Relaxed structures: amorphous In66Ga26Sn8 oxide

A learned potential made each cell by melting and quenching, and DFT then relaxed it at 0 K.

A cell of the glass, with its volume free (Ga10In26O60Sn3), relaxed in r2SCAN+rVV10:
99
Lattice="10.7487 0 0 0 10.7487 0 0 0 10.7487" pbc="T T T"
Ga 3.819 5.567 0.201
O 8.938 4.93 0.454
O 2.964 3.894 0.597
In 6.026 3.03 0.661
O 2.068 1.072 0.827
O 2.048 6.271 0.85
In 8.149 0.867 1.036
O 7.175 7.4 0.958
O 1.273 8.755 0.993
O 0.008 3.191 1.233
In 5.944 9.102 1.265
In 9.957 9.134 1.277
O 3.904 9.639 1.379
O 4.478 6.733 1.526
In 3.717 0.957 2.091
O 7.706 2.634 2.083
In 1.475 4.646 2.069
In 2.865 7.872 2.267
In 0.68 1.485 2.401
Sn 9.167 3.989 2.393
O 9.907 0.123 2.472
O 4.978 2.728 2.467
In 6.263 6.328 2.526
O 7.017 10.646 2.549
O 10.448 5.432 2.967
O 9.103 8.438 3.121
O 2.183 2.977 3.312
O 6.066 8.306 3.298
O 7.797 5.165 3.363
O 1.718 10.702 3.52
O 2.559 5.747 3.571
O 10.187 2.645 3.806
O 4.357 0.439 3.922
In 6.257 1.454 3.902
In 3.964 4.103 3.986
Ga 7.621 9.427 4.07
In 0.008 9.652 4.229
In 9.196 6.648 4.318
O 3.153 8.298 4.273
O 5.376 5.675 4.409
O 0.282 7.618 4.902
O 7.748 2.445 5.085
O 5.266 2.92 5.11
Ga 1.731 6.441 5.073
Sn 3.057 10.275 5.126
O 9.072 10.495 5.064
Ga 9.323 1.581 5.222
In 1.295 3.08 5.249
In 5.173 7.788 5.192
O 6.444 10.464 5.186
O 7.57 7.918 5.332
In 6.859 4.323 5.387
O 0.639 5.02 5.9
O 3.076 4.075 6.024
O 8.31 5.615 6.047
O 1.261 9.937 6.015
O 2.729 1.349 6.161
O 10.706 2 6.362
O 4.19 9.228 6.525
O 2.416 6.926 6.758
In 4.374 2.433 6.941
Ga 6.871 10.659 6.899
O 5.491 6.989 7.185
Ga 7.762 7.439 7.173
In 0.738 8.355 7.211
In 9.895 5.286 7.343
O 6.319 3.686 7.513
O 9.703 7.372 7.505
In 1.129 0.841 7.643
O 8.272 0.965 7.599
In 2.438 5.046 7.803
O 5.611 0.933 7.88
O 7.367 9.15 7.881
Ga 3.951 8.016 8.047
Ga 7.625 2.553 8.315
O 9.105 3.667 8.293
O 0.069 9.98 8.384
O 3.668 3.473 8.632
In 5.754 5.38 8.617
O 7.615 6.323 8.79
O 2.09 8.273 8.934
In 8.866 10.068 8.942
O 2.84 0.575 8.955
O 0.642 5.339 8.992
O 0.994 2.509 9.123
O 3.806 6.189 9.126
Ga 5.301 0.092 9.5
O 4.522 9.145 9.491
In 10.229 3.642 9.991
Sn 2.778 2.32 10.054
O 7.542 2.312 10.153
In 0.848 7.11 10.164
In 2.562 9.814 10.373
Ga 8.248 6.523 10.516
O 9.654 7.768 10.452
O 6.814 10.342 10.522
O 4.656 1.464 10.726
O 5.636 4.892 10.696
O 9.618 10.744 10.686

A cell of the glass, with its volume free (Ga10In26O60Sn3), relaxed in r2SCAN+rVV10:
99
Lattice="10.9446 0 0 0 10.9446 0 0 0 10.9446" pbc="T T T"
O 2.371 10.755 0.196
O 8.792 4.823 0.346
In 7.076 0.412 0.352
O 10.766 9.686 0.409
O 3.459 2.342 0.565
O 10.821 6.514 0.62
O 7.826 7.822 0.649
Ga 9.778 8.161 0.632
In 6.972 5.769 0.795
O 4.976 6.397 0.824
O 5.072 10.457 0.837
In 4.416 8.399 0.967
In 4.327 4.186 1.151
In 1.786 6.131 1.312
O 0.645 3.808 1.39
O 7.578 1.969 1.8
O 2.436 8.138 1.846
In 1.303 10.204 1.87
O 0.09 0.963 2.249
In 9.786 4.989 2.176
O 7.634 10.314 2.214
O 5.959 4.339 2.525
O 3.086 5.134 2.501
O 9.577 8.332 2.523
Ga 7.606 8.314 2.564
O 5.685 8.362 2.721
In 9.036 0.885 2.84
Ga 0.567 2.651 2.833
O 7.965 6.123 2.762
Ga 6.369 2.619 3.005
In 5.464 10.456 2.975
O 4.954 1.535 3.301
O 3.27 10.398 3.434
O 9.799 3.197 3.456
O 0.323 5.657 3.494
O 2.01 2.689 3.943
O 0.749 9.559 3.86
In 2.584 8.543 3.961
In 6.864 5.229 4.275
In 2.387 4.782 4.36
Sn 9.991 8.666 4.447
O 7.973 8.494 4.506
In 3.282 1.21 4.634
O 6.983 3.026 4.745
O 9.075 0.866 4.9
O 2.725 6.892 4.979
O 5.958 10.358 4.97
O 4.295 4.619 5.348
Ga 10.591 5.55 5.251
In 8.984 2.92 5.52
O 8.783 5.048 5.618
O 10.654 7.289 5.688
O 6.378 6.611 5.755
In 6.517 1.116 6.012
O 1.093 4.699 5.99
Sn 6.782 8.842 6.121
In 4.332 6.601 6.193
O 9.987 9.632 6.201
In 10.834 0.507 6.272
O 1.992 0.658 6.288
O 4.541 1.787 6.287
O 10.605 2.526 6.741
Ga 4.532 3.565 6.835
O 4.807 8.558 6.798
O 7.068 10.453 7.276
O 7.819 2.025 7.402
In 7.529 5.782 7.443
O 8.076 7.901 7.482
O 5.968 4.281 7.71
In 10.466 8.186 7.652
Ga 2.619 1.472 7.846
O 3.035 3.285 7.95
In 1.68 4.959 7.96
O 3.421 6.105 7.955
O 0.149 6.305 8.28
O 1.348 9.177 8.257
In 3.451 9.169 8.281
O 10.085 0.191 8.361
Ga 8.208 0.275 8.507
O 8.693 4.486 8.629
In 10.032 2.487 8.721
O 3.614 0.244 8.805
O 1.209 1.635 9.203
In 6.869 3.064 9.266
O 6.663 6.625 9.305
O 0.303 4.051 9.485
Ga 7.638 8.177 9.518
In 4.604 6.05 9.663
O 9.481 7.698 9.657
In 0.775 10.553 9.723
Sn 9.962 5.619 9.816
O 7.708 9.974 9.845
O 8.452 1.697 9.909
O 4.101 8.138 9.889
O 5.742 1.439 10.058
O 5.809 4.33 10.556
O 2.756 5.071 10.617
Ga 4.046 0.725 10.669
In 1.749 3.113 10.689

A cell of the glass, with its volume free (Ga10In26O60Sn3), relaxed in r2SCAN+rVV10:
99
Lattice="10.7937 0 0 0 10.7937 0 0 0 10.7937" pbc="T T T"
In 6.487 1.548 0.028
O 7.144 10.385 0.028
O 2.315 5.297 0.055
O 2.846 8.518 0.247
Ga 9.275 10.272 0.192
In 5.035 9.496 0.349
In 0.964 2.236 0.355
O 3.073 2.736 0.417
O 8.225 2.736 0.539
In 3.88 6.607 0.547
In 9.194 6.993 0.546
O 2.213 0.452 0.796
O 5.717 7.682 0.935
O 10.18 0.87 1.021
Ga 1.5 9.583 1.119
In 6.798 4.257 1.385
O 8.927 8.907 1.43
Ga 3.816 1.439 1.669
In 1.241 5.384 1.79
O 5.143 5.414 1.911
O 5.701 2.159 1.971
O 0.387 3.378 2.047
O 7.795 6.174 2.186
O 4.443 10.464 2.184
In 9.397 2.223 2.334
O 10.387 6.428 2.295
O 2.947 6.88 2.493
Ga 6.284 7.131 2.622
O 0.855 9.378 2.86
O 8.005 3.573 3.149
In 9.36 9.378 3.328
O 2.794 1.793 3.362
O 8.438 0.611 3.543
O 2.165 4.679 3.506
In 4.075 5.386 3.721
O 6.227 8.804 3.721
In 9.121 5.599 3.817
In 6.719 1.96 3.851
Ga 1.192 3.148 3.872
Ga 4.785 9.976 3.898
O 0.109 1.588 4.017
In 2 7.813 4.029
In 1.644 0.14 4.276
O 5.251 3.683 4.352
O 5.942 6.389 4.419
O 3.104 9.458 4.49
O 8.566 7.751 4.584
O 10.59 4.247 4.748
O 5.347 0.683 4.91
Ga 9.524 1 5.201
In 3.951 2.303 5.203
O 0.461 7.085 5.159
O 10.263 10.058 5.158
O 3.288 6.353 5.538
Sn 6.658 7.964 5.597
O 2.164 3.371 5.658
O 8.268 5.194 5.732
O 8.003 2.035 5.768
In 6.292 4.761 5.899
In 1.45 5.385 5.957
O 2.688 0.765 6.094
In 9.86 8.207 6.251
O 4.949 8.823 6.352
In 9.503 3.711 6.542
O 10.532 1.697 6.775
O 7.904 8.927 6.905
O 5.521 3.146 6.952
O 6.162 6.505 7.138
In 4.32 10.637 7.248
Ga 6.956 2.075 7.39
In 1.854 2.285 7.416
O 0.003 5.084 7.463
In 4.109 7.159 7.484
O 0.24 9.012 7.675
O 6.325 0.448 7.973
O 2.168 6.783 8.122
In 10.662 0.12 8.203
O 8.268 3.148 8.219
O 3.726 1.72 8.369
O 2.409 4.076 8.353
O 2.89 9.883 8.627
Sn 7.313 9.61 8.792
O 5.534 8.645 9.096
O 8.907 0.041 9.17
O 1.186 1.337 9.206
Sn 1.043 5.276 9.205
In 1.455 8.365 9.265
O 4.649 5.916 9.412
In 6.607 6.624 9.361
In 4.068 3.664 9.534
O 8.197 7.949 9.596
Ga 2.951 0.615 9.736
Ga 8.804 3.749 9.88
O 10.655 3.794 10.049
O 0.139 6.791 10.129
O 5.977 3.46 10.209
O 8.004 5.357 10.41
O 0.244 9.548 10.527
O 4.618 0.627 10.592

A cell of the glass, with its volume free (Ga10In26O60Sn3), relaxed in r2SCAN+rVV10:
99
Lattice="10.9102 0 0 0 10.9102 0 0 0 10.9102" pbc="T T T"
O 2.778 8.407 0.008
O 5.784 8.815 0.02
In 3.126 4.49 0.229
O 4.991 5.348 0.201
In 8.219 1.522 0.261
O 4.104 0.341 0.487
O 0.258 8.122 0.934
O 10.106 2.037 1.093
O 2.121 6.067 1.092
In 9.572 6.698 1.143
O 6.84 0.311 1.24
In 6.256 4.106 1.253
O 7.566 5.802 1.325
O 2.116 3.421 1.817
In 5.407 9.762 1.841
O 9.49 10.046 1.807
In 0.144 0.464 2.01
In 3.169 1.497 2.032
O 7.723 2.874 2.024
In 2.175 8.62 2.041
O 10.467 5.156 2.191
O 4.95 2.88 2.373
O 1.983 10.672 2.627
In 9.707 3.308 2.666
Sn 1.451 5.191 2.831
O 4.148 8.361 2.789
In 6.504 1.359 2.942
O 8.729 7.407 3.101
Ga 8.662 9.252 3.201
O 4.633 0.362 3.319
Ga 7.6 5.951 3.252
O 1.435 7.207 3.441
O 6.874 9.672 3.465
O 5.906 5.394 3.619
O 3.285 5.211 3.672
O 10.636 1.626 3.784
Ga 4.232 3.705 3.874
O 2.951 2.289 4.144
O 8.537 4.502 4.095
In 4.456 6.89 4.221
O 0.544 4.289 4.509
O 7.685 1.554 4.605
Ga 3.751 0.748 4.933
O 9.189 9.985 4.916
Ga 9.394 0.939 5.004
Ga 1.362 7.475 5.256
In 1.186 2.478 5.407
O 5.112 3.204 5.434
In 7.21 3.398 5.484
In 6.54 9.604 5.495
O 5.948 7.628 5.555
In 9.867 5.164 5.655
O 10.505 7.098 5.684
O 3.021 6.912 5.831
O 1.08 9.178 5.867
O 5.077 0.131 6.043
O 2.257 0.702 6.02
O 10.111 2.078 6.287
O 7.873 4.978 6.599
In 9.956 8.919 6.649
O 2.338 3.645 6.875
Ga 4.157 3.606 7.048
In 6.716 6.566 7.215
O 7.379 10.37 7.21
O 7.405 2.206 7.27
Sn 1.806 10.22 7.397
Ga 6.05 0.892 7.465
O 4.97 5.21 7.5
O 10.393 5.078 7.638
O 8.395 7.908 7.638
In 3.715 6.858 7.795
O 10.734 10.572 7.774
O 3.022 8.76 8.099
O 4.946 2.378 8.176
In 9.608 1.449 8.256
In 1.076 4.226 8.491
O 5.622 7.753 8.616
In 7.055 3.631 8.792
O 2.765 0.286 8.863
O 0.565 2.313 8.913
In 9.43 6.5 8.876
O 0.154 8.125 9.001
O 5.614 0.063 9.135
In 7.213 9.401 9.141
O 7.431 5.627 9.201
O 2.443 5.716 9.222
O 8.757 2.778 9.589
O 8.715 10.828 9.73
In 4.014 9.616 9.791
Ga 1.674 1.314 9.944
Ga 4.751 1.597 10.018
O 3.085 2.562 10.327
O 10.692 5.734 10.361
Sn 1.33 7.102 10.362
O 6.175 2.706 10.539
O 8.508 7.911 10.468
In 10.176 9.51 10.491
In 6.375 6.845 10.595
O 0.791 0.032 10.907

A cell of the glass, with its volume free (Ga10In26O62Sn4), relaxed in r2SCAN+rVV10:
102
Lattice="10.8687 0 0 0 10.8687 0 0 0 10.8687" pbc="T T T"
Sn 10.306 6.758 0.002
O 7.849 0.634 0.334
O 1.935 0.663 0.324
Ga 1.715 4.922 0.279
In 4.095 1.276 0.401
O 5.527 2.941 0.392
O 10.74 9.315 0.442
O 1.157 3.07 0.484
In 9.76 3.14 0.505
O 4.454 10.148 0.688
O 1.331 6.806 0.771
In 2.074 9.42 0.76
In 7.064 7.058 0.866
O 10.113 4.959 1.33
O 10.164 1.418 1.649
O 9.075 7.43 1.557
O 2.911 4.873 1.765
Ga 6.317 3.562 1.98
Sn 1.272 1.552 2.157
O 6.788 5.359 2.188
Sn 8.172 0.756 2.337
O 3.385 1.751 2.392
O 3.02 8.424 2.37
O 7.886 2.763 2.467
In 10.365 8.946 2.526
In 4.866 9.434 2.525
O 8.476 9.686 2.713
O 1.237 10.411 2.663
In 2.238 6.583 2.815
O 6.227 7.915 2.752
In 9.162 5.717 2.93
O 6.258 0.26 3.005
Ga 3.28 3.691 3.127
O 0.147 6.868 3.316
O 5.145 3.352 3.466
O 1.532 3.065 3.6
In 5.732 6.191 3.916
O 9.082 0.965 4.122
In 4.901 1.294 4.217
O 3.712 5.479 4.201
O 8.327 6.977 4.416
In 7.48 8.862 4.363
O 4.163 10.178 4.371
O 9.227 4.309 4.485
In 2.083 9.858 4.566
Ga 8.608 2.62 4.712
O 10.792 9.168 4.715
O 2.168 7.474 4.905
Ga 0.311 7.383 5.085
O 1.183 0.759 5.274
O 5.669 7.962 5.421
O 6.881 2.122 5.452
O 6.556 5.192 5.581
In 10.141 0.057 5.776
O 3.746 2.279 5.812
In 1.294 2.755 5.777
O 1.409 4.843 6.036
In 8.655 5.585 6.019
Ga 2.847 6.04 5.985
O 8.112 9.968 6.07
O 9.899 2.209 6.163
In 5.347 3.629 6.159
Ga 4.61 9.274 6.271
O 2.83 9.569 6.536
Ga 7.183 0.646 6.643
O 10.336 6.812 6.563
O 5.438 0.046 6.669
O 4.235 5.297 6.994
In 5.86 6.641 7.213
O 7.859 6.801 7.536
O 2.235 6.997 7.657
O 10.422 10.006 7.746
In 3.986 1.159 7.798
O 9.055 4.368 7.767
In 0.648 5.561 7.946
In 9.095 8.362 7.933
Ga 9.68 2.583 7.977
O 0.769 3.08 7.988
O 8.135 1.33 8.07
O 5.556 2.759 8.059
O 4.978 8.379 8.052
In 1.485 9.185 8.099
O 2.065 0.498 8.304
O 6.114 5.405 8.994
Ga 7.935 5.085 9.098
O 10.721 7.63 9.078
In 3.631 7.184 9.372
O 7.909 9.349 9.401
O 5.305 0.541 9.458
In 4.65 4.068 9.479
Sn 1.394 1.902 9.567
O 3.337 2.449 9.603
O 10.218 1.631 9.65
In 6.912 1.884 9.706
O 2.675 8.925 9.756
In 5.799 9.45 9.807
O 0.215 5.056 9.883
O 3.076 5.29 9.885
O 8.103 3.527 10.173
O 8.399 6.426 10.223
In 9.455 10.552 10.168
O 5.365 7.641 10.735
